Relaxed surfaces of LaPd2O4 (I41/a)

Miller indices refer to the conventional cell with roughly a = 5.9 Å, c = 10.3 Å. A slab's termination, or an adsorbate's site, needn't be the most stable one. Unless it was free, the lattice is the bulk crystal's, which may come from another functional.

A (211) slab (8 La, 32 O and 16 Pd atoms, net moment 5.7 μB), relaxed in r2SCAN with the first 26 atoms held:
56
Lattice="6.6456 0 0 -1.3052 10.626 0 0 0 25.2433" pbc="T T F"
O 4.338 6.353 10.563
La 0.336 1.909 10.676
O 5.118 3.523 10.712
Pd 3.323 0 10.997
O 2.89 1.955 10.957
Pd -0.653 5.313 10.997
Pd 2.67 5.313 10.997
O 2.45 8.671 11.038
O 0.222 7.103 11.282
La 5.004 8.717 11.319
O 1.003 4.273 11.431
O 5.22 0.285 11.604
Pd 3.995 2.989 12.283
O 2.77 5.694 12.961
O 0.342 1.706 13.134
La 1.681 7.888 13.246
O -0.183 9.502 13.283
O 4.235 7.934 13.527
Pd 1.998 0.666 13.568
Pd 5.32 0.666 13.568
O 5.101 4.024 13.609
Pd 4.668 5.979 13.568
O 2.873 2.456 13.853
La 1.009 4.07 13.889
O 2.348 10.252 14.002
O -0.08 6.264 14.175
O 5.353 4.337 7.903
O 3.012 0.236 8.05
La 4.42 6.471 8.234
O 2.6 8.107 8.21
Pd 0.652 4.593 8.425
O 1.181 2.786 8.513
O 0.252 6.493 8.498
Pd 0.116 9.858 8.522
Pd 3.372 9.932 8.472
La 3.755 2.676 8.753
O 5.064 8.87 8.798
O 5.493 1.051 8.872
O 2.604 4.939 8.982
Pd 1.398 7.584 9.708
O 0.117 10.316 10.436
Pd 5.281 9.053 14.859
O 5.423 1.096 15.578
La 4.293 3.25 15.786
O 2.455 4.954 15.798
O 1.561 7.852 15.752
Pd -0.184 6.901 16.046
O -0.195 10.118 16.09
Pd 0.743 1.417 16.163
O 0.123 3.318 16.247
Pd 3.23 6.771 16.168
La 2.238 10.169 16.336
O 4.079 8.559 16.398
O 4.915 5.807 16.554
O 2.679 1.74 16.692
Pd 1.066 4.809 17.118

A (100) slab (8 La, 32 O and 16 Pd atoms, net moment 6.3 μB), relaxed in r2SCAN:
56
Lattice="5.9351 0 0 0 10.3056 0 0 0 28.7035" pbc="T T F"
O 5.878 6.702 8.444
O 5.746 9.651 8.541
Pd 4.514 8.114 8.602
O 3.197 9.595 8.69
O 3.066 6.829 8.933
Pd 3.214 5.101 9.789
Pd 0.228 5.424 9.838
La 1.453 8.658 9.801
La 4.395 0.866 9.858
O 3.256 3.231 10.475
O 2.333 0.659 11.031
O 0.24 6.904 11.128
Pd 1.494 2.488 11.178
O 5.313 9.41 11.264
O 0.584 4.252 11.398
Pd 4.396 7.648 11.537
O 3.52 5.821 11.617
O 5.71 1.685 11.872
O 2.625 8.413 12.011
La 4.468 3.734 12.716
Pd 2.895 10.221 12.829
Pd 0.037 10.242 12.923
La 1.524 6.342 13.044
O 3.217 1.738 13.637
O 0.26 8.474 13.878
O 5.284 5.878 14.038
O 2.459 4.291 14.092
Pd 4.425 7.672 14.35
Pd 1.51 2.519 14.354
O 3.476 9.444 14.611
O 0.651 0.725 14.665
O 5.675 3.322 14.825
O 2.718 6.891 15.066
La 4.411 1.189 15.659
Pd 5.899 5.09 15.781
Pd 3.04 5.068 15.875
La 1.467 8.887 15.988
O 3.31 3.26 16.693
O 0.225 6.838 16.832
O 2.415 0.668 17.087
Pd 1.539 2.495 17.167
O 5.351 9.405 17.306
O 0.622 4.257 17.44
Pd 4.441 7.641 17.525
O 5.695 1.751 17.575
O 3.602 5.812 17.672
O 2.679 8.384 18.229
La 1.54 6.019 18.846
Pd 5.707 0.271 18.866
La 4.482 3.505 18.903
Pd 2.721 10.254 18.914
O 2.869 1.676 19.771
O 2.738 4.442 20.013
Pd 1.421 2.961 20.102
O 0.189 4.498 20.163
O 0.057 1.549 20.26

A (211) slab (16 La, 64 O and 32 Pd atoms, net moment 11.5 μB), relaxed in r2SCAN:
112
Lattice="10.7059 0 0 1.6204 13.1921 0 0 0 25.9215" pbc="T T F"
Pd 3.67 8.713 8.126
O 6.123 3.234 8.576
O 6.867 9.869 8.553
O 2.291 6.012 8.706
O 10.973 12.072 8.842
O 3.11 12.608 8.786
La 8.343 3.898 8.908
O 10.178 5.497 8.89
La 9.148 10.43 8.876
O 4.971 7.527 8.976
Pd 6.186 1.266 9.101
O 8.117 1.42 9.112
Pd 6.926 7.902 9.069
Pd 1.951 11.054 9.1
O 4.296 0.953 9.18
Pd 0.676 1.118 9.248
Pd 1.173 4.477 9.167
Pd 1.439 7.69 9.214
O 8.887 8.028 9.151
La 4.636 4.948 9.388
La 5.579 11.728 9.448
O 10.632 2.935 9.509
O 11.402 9.518 9.482
O 3.66 10.063 9.489
O 2.813 3.463 9.559
O 6.981 5.918 9.63
O 7.906 12.487 9.614
Pd 9.016 0.147 10.358
Pd 9.805 6.759 10.387
O 2.009 7.685 11.117
O 1.179 1.084 11.153
O 8.245 4 11.215
O 9.06 10.575 11.206
La 3.535 1.903 11.294
O 5.349 3.556 11.386
La 4.369 8.465 11.373
O 6.138 10.161 11.404
Pd 7.379 5.786 11.628
O 4.063 5.934 11.571
Pd 8.23 12.372 11.629
O 4.864 12.527 11.615
Pd 7.022 2.469 11.703
O 10.758 5.576 11.742
Pd 2.063 5.77 11.726
Pd 7.819 9.076 11.707
O 11.57 12.147 11.713
Pd 2.872 12.356 11.739
O 8.707 1.375 11.932
La 10.515 3.052 12.033
O 9.49 7.977 11.956
La 11.321 9.638 12.014
O 5.794 0.955 12.129
O 6.564 7.564 12.13
O 2.108 3.856 12.341
O 2.93 10.424 12.322
Pd 4.946 4.738 12.941
Pd 5.735 11.327 12.981
O 7.751 5.641 13.6
O 8.574 12.208 13.58
O 3.267 1.918 13.792
O 4.117 8.501 13.792
La 10.066 6.426 13.908
La 10.872 13.012 13.889
O 0.354 1.497 13.99
O 1.191 8.087 13.965
Pd 2.038 0.403 14.219
Pd 7.81 3.708 14.183
O 9.817 3.918 14.208
Pd 2.862 6.988 14.215
Pd 8.618 10.295 14.195
O 10.629 10.488 14.179
O 5.817 3.537 14.306
Pd 2.451 3.693 14.293
Pd 3.302 10.279 14.293
O 6.618 10.131 14.351
O 4.543 5.903 14.517
La 6.312 7.599 14.548
O 5.333 12.509 14.535
La 5.526 0.969 14.628
O 1.621 5.49 14.716
O 2.436 12.065 14.706
O 7.881 1.789 14.769
O 8.672 8.38 14.805
Pd 11.582 9.306 15.535
Pd 10.75 2.726 15.564
O 2.775 3.578 16.308
O 3.7 10.147 16.292
O 7.022 6.001 16.432
O 9.985 6.547 16.439
O 7.868 12.602 16.362
O 10.755 13.13 16.412
La 5.102 4.337 16.474
La 6.045 11.116 16.533
Pd 8.385 1.754 16.674
O 4.764 1.919 16.742
Pd 9.242 8.374 16.707
O 0.944 1.453 16.809
Pd 2.875 1.606 16.82
Pd 8.731 5.01 16.821
O 1.794 8.036 16.771
Pd 9.509 11.588 16.755
Pd 3.756 8.163 16.852
O 5.71 8.537 16.946
La 1.533 5.634 17.046
O 11.209 10.568 17.031
La 2.338 12.167 17.014
O 7.571 3.457 17.135
O 10.414 3.993 17.08
O 8.391 10.052 17.215
O 4.559 12.831 17.346
O 3.815 6.196 17.368
Pd 7.011 7.352 17.795
